Relaxed structures: Pm-3m Ca3SnO(110) on Fm-3m SrF2(110)

2 cells of Ca3SnO(110) on 3 of SrF2(110), with [1-10] along [1-1-2]; the film is strained by +4.0% and +4.0% in the plane and −1.5% along its normal. The learned potential PET-MAD placed the film on the substrate, for up to three pairs of terminations. DFT then relaxed up to 6 Å on each side of the interface, with the rest of the substrate held and the rest of the film rigid, and the same atoms of each slab alone.

The interface (42 Ca, 54 F, 14 O, 14 Sn and 27 Sr atoms), relaxed in r2SCAN+rVV10:
151
Lattice="4.0827 5.7739 0 -8.1655 5.7739 0 0 0 53.76" pbc="T T F"
F -6.123 4.419 6.553
F -2.04 4.419 6.553
F 2.042 4.419 6.553
F -6.123 7.128 6.561
F -2.04 7.128 6.561
F 2.042 7.128 6.561
Sr 0 0 6.689
Sr -4.083 5.774 6.689
Sr 0 5.774 6.689
Sr -2.042 2.887 8.513
Sr 2.04 2.887 8.513
Sr -2.042 8.661 8.513
F 0.001 1.447 8.601
F -4.082 4.326 8.599
F 0.001 4.326 8.599
F -4.082 7.221 8.601
F 0.001 7.221 8.601
F -4.082 10.1 8.599
Sr -0.001 0 10.637
F -2.041 1.446 10.603
F -2.041 4.326 10.602
F 2.042 4.326 10.602
Sr -4.083 5.774 10.637
Sr -0.001 5.774 10.637
F -6.124 7.22 10.603
F -2.041 7.22 10.603
F -2.041 10.1 10.602
F 0 1.444 12.659
Sr -2.041 2.887 12.659
Sr 2.041 2.887 12.659
F -4.083 4.33 12.659
F 0 4.33 12.659
F -4.083 7.217 12.659
F 0 7.217 12.659
Sr -2.041 8.661 12.659
F -4.083 10.104 12.659
Sr 0 0 14.7
F -2.041 1.444 14.7
F -6.124 4.33 14.7
F -2.041 4.33 14.7
F 2.041 4.33 14.7
Sr -4.083 5.774 14.7
Sr 0 5.774 14.7
F -6.124 7.217 14.7
F -2.041 7.217 14.7
F 0 1.444 16.741
Sr -2.041 2.887 16.741
Sr 2.041 2.887 16.741
F -4.083 4.33 16.741
F 0 4.33 16.741
F -4.083 7.217 16.741
F 0 7.217 16.741
Sr -2.041 8.661 16.741
F -4.083 10.104 16.741
Sr 0 0 18.749
F -2.053 1.459 18.785
F 2.035 4.334 18.778
F -2.043 4.358 18.762
Sr -4.103 5.776 18.794
Sr 0.015 5.774 18.819
F -6.118 7.218 18.785
F -2.043 7.198 18.772
F -2.041 10.084 18.79
F 0.011 1.504 20.733
Sr -2.047 2.966 20.767
Sr -2.047 8.581 20.791
F -4.115 10.07 20.751
Sr 2.036 2.903 20.866
F -4.1 4.326 20.851
F 0.036 4.375 20.879
F -4.099 7.17 20.864
F -0.012 7.214 20.897
Sr -0.03 0.05 22.675
F -1.968 1.503 22.713
F -2.164 10.145 22.663
F -1.919 4.426 22.835
F 2.013 4.267 22.997
Sr -4.176 5.682 22.958
F -2.21 7.219 22.962
F -6.062 7.298 22.955
Sr 0.093 5.89 23.115
Ca -1.514 2.888 24.451
Ca -2.627 8.898 24.459
Ca -6.035 8.626 25.093
O -0.345 4.509 25.595
O -3.982 7.495 25.662
Sn -0.04 0.171 25.883
Sn -4.119 3.071 25.916
Ca -2.144 5.945 26.063
Ca 1.057 5.874 27.175
Ca -5.284 5.95 27.302
Ca -0.946 3.034 27.528
Ca -3.296 8.889 27.546
O -2.059 1.647 29.15
Ca -4.137 3.05 29.111
Sn 1.968 3.076 29.071
O -6.224 4.524 29.137
Ca -0.08 0.199 29.188
Sn -2.111 5.963 29.163
Ca -1.085 3.079 30.789
Ca -5.167 5.966 30.789
Ca 0.957 5.966 30.789
Ca -3.126 8.853 30.789
Sn -0.064 0.192 32.464
Sn -4.147 3.079 32.464
Ca 1.977 3.079 32.464
O -0.064 4.523 32.464
Ca -2.105 5.966 32.464
O -4.147 7.41 32.464
Ca -1.085 3.079 34.139
Ca -5.167 5.966 34.139
Ca 0.957 5.966 34.139
Ca -3.126 8.853 34.139
Ca -0.064 0.192 35.814
O -2.105 1.636 35.814
Ca -4.147 3.079 35.814
Sn 1.977 3.079 35.814
O -6.188 4.523 35.814
Sn -2.105 5.966 35.814
Ca -1.085 3.079 37.489
Ca -5.167 5.966 37.489
Ca 0.957 5.966 37.489
Ca -3.126 8.853 37.489
Sn -0.064 0.192 39.163
Sn -4.147 3.079 39.163
Ca 1.977 3.079 39.163
O -0.064 4.523 39.163
Ca -2.105 5.966 39.163
O -4.147 7.41 39.163
Ca -1.085 3.079 40.838
Ca -5.167 5.966 40.838
Ca 0.957 5.966 40.838
Ca -3.126 8.853 40.838
Ca -0.037 0.234 42.5
O -2.108 1.633 42.468
Sn 1.951 3.049 42.475
Ca -4.12 3.121 42.5
O -6.19 4.52 42.468
Sn -2.131 5.936 42.475
Ca 0.908 5.901 44.007
Ca -3.175 8.787 44.007
Ca -1.152 2.984 44.448
Ca -5.235 5.871 44.448
Sn -0.134 0.101 45.817
Sn -4.217 2.988 45.817
Ca 1.967 3.066 45.783
O 0.062 4.717 45.805
Ca -2.116 5.953 45.783
O -4.02 7.604 45.805
Ca 1.127 6.219 47.152
Ca -2.955 9.106 47.152

The strained slab of Pm-3m Ca3SnO(110) alone (42 Ca, 14 O and 14 Sn atoms), relaxed in r2SCAN+rVV10:
70
Lattice="4.0827 5.7739 0 -8.1655 5.7739 0 0 0 35.84" pbc="T T F"
Ca 1.136 6.271 6.582
Ca -2.947 9.158 6.582
Sn -0.119 0.165 7.903
Sn -4.202 3.052 7.903
O 0.08 4.779 7.932
O -4.002 7.666 7.932
Ca 1.975 3.125 7.956
Ca -2.108 6.012 7.956
Ca -1.137 3.055 9.287
Ca -5.22 5.941 9.287
Ca 0.911 5.951 9.718
Ca -3.172 8.838 9.718
Ca -0.039 0.277 11.234
Sn 1.947 3.085 11.228
Ca -4.121 3.164 11.234
Sn -2.136 5.972 11.228
O -2.109 1.678 11.252
O -6.192 4.565 11.252
Ca -1.082 3.13 12.896
Ca -5.164 6.017 12.896
Ca 0.96 6.017 12.896
Ca -3.123 8.904 12.896
Sn -0.061 0.243 14.57
Sn -4.144 3.13 14.57
Ca 1.98 3.13 14.57
O -0.061 4.574 14.57
Ca -2.102 6.017 14.57
O -4.144 7.461 14.57
Ca -1.082 3.13 16.245
Ca -5.164 6.017 16.245
Ca 0.96 6.017 16.245
Ca -3.123 8.904 16.245
Ca -0.061 0.243 17.92
O -2.102 1.687 17.92
Ca -4.144 3.13 17.92
Sn 1.98 3.13 17.92
O -6.185 4.574 17.92
Sn -2.102 6.017 17.92
Ca -1.082 3.13 19.595
Ca -5.164 6.017 19.595
Ca 0.96 6.017 19.595
Ca -3.123 8.904 19.595
Sn -0.061 0.243 21.27
Sn -4.144 3.13 21.27
Ca 1.98 3.13 21.27
O -0.061 4.574 21.27
Ca -2.102 6.017 21.27
O -4.144 7.461 21.27
Ca -1.082 3.13 22.945
Ca -5.164 6.017 22.945
Ca 0.96 6.017 22.945
Ca -3.123 8.904 22.945
Ca -0.034 0.286 24.607
O -2.105 1.684 24.575
Sn 1.954 3.1 24.581
Ca -4.117 3.172 24.607
O -6.187 4.571 24.575
Sn -2.128 5.987 24.581
Ca 0.911 5.952 26.114
Ca -3.171 8.839 26.114
Ca -1.149 3.035 26.555
Ca -5.232 5.922 26.555
Sn -0.131 0.152 27.924
Sn -4.214 3.039 27.924
Ca 1.97 3.117 27.89
O 0.065 4.768 27.911
Ca -2.113 6.004 27.89
O -4.017 7.655 27.911
Ca 1.13 6.271 29.258
Ca -2.952 9.157 29.258
